Relaxed structures: ZrTiZn

In ZrTiZn, every Ti atom was replaced by Al, Nb or Hf. Each began in the structure of ZrTiZn, and the atoms and the lattice relaxed within its symmetry.

ZrTiZn (I4mm), relaxed in N12 (VASP):
{"group": "I4mm", "cell": {"a": 3.12, "c": 11.03}, "sites": [["Ti", "2a", 0, 0, 0.6737], ["Zn", "2a", 0, 0, 0.3172], ["Zr", "2a", 0, 0, 0.99]]}

ZrAlZn (I4mm), relaxed in PBEsol (our DFT code):
{"group": "I4mm", "cell": {"a": 3.042, "c": 11.049}, "sites": [["Al", "2a", 0, 0, 0.6724], ["Zn", "2a", 0, 0, 0.316], ["Zr", "2a", 0, 0, 0.9924]]}

ZrAlZn (I4mm), relaxed in N12 (VASP):
{"group": "I4mm", "cell": {"a": 3.032, "c": 11.344}, "sites": [["Al", "2a", 0, 0, 0.6715], ["Zn", "2a", 0, 0, 0.3173], ["Zr", "2a", 0, 0, 0.9921]]}

ZrAlZn (I4mm), relaxed in r2SCAN+SOC (our DFT code):
{"group": "I4mm", "cell": {"a": 3.064, "c": 11.098}, "sites": [["Al", "2a", 0, 0, 0.6732], ["Zn", "2a", 0, 0, 0.3148], ["Zr", "2a", 0, 0, 0.9929]]}

ZrAlZn (I4mm), relaxed in HSE06 (our DFT code):
{"group": "I4mm", "cell": {"a": 3.069, "c": 11.164}, "sites": [["Al", "2a", 0, 0, 0.672], ["Zn", "2a", 0, 0, 0.3159], ["Zr", "2a", 0, 0, 0.9929]]}

ZrNbZn (I4mm), relaxed in PBEsol (our DFT code):
{"group": "I4mm", "cell": {"a": 2.858, "c": 12.971}, "sites": [["Nb", "2a", 0, 0, 0.6713], ["Zn", "2a", 0, 0, 0.3226], ["Zr", "2a", 0, 0, 0.987]]}

ZrNbZn (I4mm), relaxed in N12 (VASP):
{"group": "I4mm", "cell": {"a": 2.864, "c": 13.11}, "sites": [["Nb", "2a", 0, 0, 0.6714], ["Zn", "2a", 0, 0, 0.3226], ["Zr", "2a", 0, 0, 0.9869]]}

ZrNbZn (I4mm), relaxed in r2SCAN+SOC (our DFT code):
{"group": "I4mm", "cell": {"a": 2.901, "c": 12.994}, "sites": [["Nb", "2a", 0, 0, 0.6713], ["Zn", "2a", 0, 0, 0.3225], ["Zr", "2a", 0, 0, 0.9871]]}

ZrNbZn (I4mm), relaxed in HSE06 (our DFT code):
{"group": "I4mm", "cell": {"a": 2.947, "c": 12.716}, "sites": [["Nb", "2a", 0, 0, 0.67], ["Zn", "2a", 0, 0, 0.322], ["Zr", "2a", 0, 0, 0.9889]]}

ZrHfZn (I4mm), relaxed in r2SCAN (our DFT code):
{"group": "I4mm", "cell": {"a": 3.263, "c": 11.255}, "sites": [["Hf", "2a", 0, 0, 0.6709], ["Zn", "2a", 0, 0, 0.3245], ["Zr", "2a", 0, 0, 0.9855]]}

ZrHfZn (I4mm), relaxed in LDA (VASP):
{"group": "I4mm", "cell": {"a": 3.182, "c": 11.136}, "sites": [["Hf", "2a", 0, 0, 0.6711], ["Zn", "2a", 0, 0, 0.3247], ["Zr", "2a", 0, 0, 0.9851]]}

ZrHfZn (I4mm), relaxed in N12 (VASP):
{"group": "I4mm", "cell": {"a": 3.234, "c": 11.238}, "sites": [["Hf", "2a", 0, 0, 0.67], ["Zn", "2a", 0, 0, 0.3249], ["Zr", "2a", 0, 0, 0.9859]]}

ZrHfZn (I4mm), relaxed in r2SCAN+SOC (our DFT code):
{"group": "I4mm", "cell": {"a": 3.264, "c": 11.231}, "sites": [["Hf", "2a", 0, 0, 0.671], ["Zn", "2a", 0, 0, 0.3243], ["Zr", "2a", 0, 0, 0.9856]]}

ZrHfZn (I4mm), relaxed in HSE06 (our DFT code):
{"group": "I4mm", "cell": {"a": 3.285, "c": 11.272}, "sites": [["Hf", "2a", 0, 0, 0.6692], ["Zn", "2a", 0, 0, 0.3255], ["Zr", "2a", 0, 0, 0.9862]]}

ZrHfZn (I4mm), held on the lattice of ZrTiZn, relaxed in r2SCAN (our DFT code):
{"group": "I4mm", "cell": {"a": 3.167, "c": 10.914}, "sites": [["Hf", "2a", 0, 0, 0.6716], ["Zn", "2a", 0, 0, 0.3248], ["Zr", "2a", 0, 0, 0.9845]]}

ZrHfZn (I4mm), held on the lattice of ZrTiZn, relaxed in PBEsol (our DFT code):
{"group": "I4mm", "cell": {"a": 3.128, "c": 10.853}, "sites": [["Hf", "2a", 0, 0, 0.6713], ["Zn", "2a", 0, 0, 0.3252], ["Zr", "2a", 0, 0, 0.9843]]}

ZrHfZn (I4mm), held on the lattice of ZrTiZn, relaxed in N12 (VASP):
{"group": "I4mm", "cell": {"a": 3.121, "c": 11.027}, "sites": [["Hf", "2a", 0, 0, 0.6714], ["Zn", "2a", 0, 0, 0.325], ["Zr", "2a", 0, 0, 0.9845]]}

ZrHfZn (I4mm), held on the lattice of ZrTiZn, relaxed in r2SCAN+SOC (our DFT code):
{"group": "I4mm", "cell": {"a": 3.167, "c": 10.911}, "sites": [["Hf", "2a", 0, 0, 0.6717], ["Zn", "2a", 0, 0, 0.3246], ["Zr", "2a", 0, 0, 0.9846]]}

ZrHfZn (I4mm), held on the lattice of ZrTiZn, relaxed in HSE06 (our DFT code):
{"group": "I4mm", "cell": {"a": 3.18, "c": 10.913}, "sites": [["Hf", "2a", 0, 0, 0.6705], ["Zn", "2a", 0, 0, 0.3257], ["Zr", "2a", 0, 0, 0.9847]]}
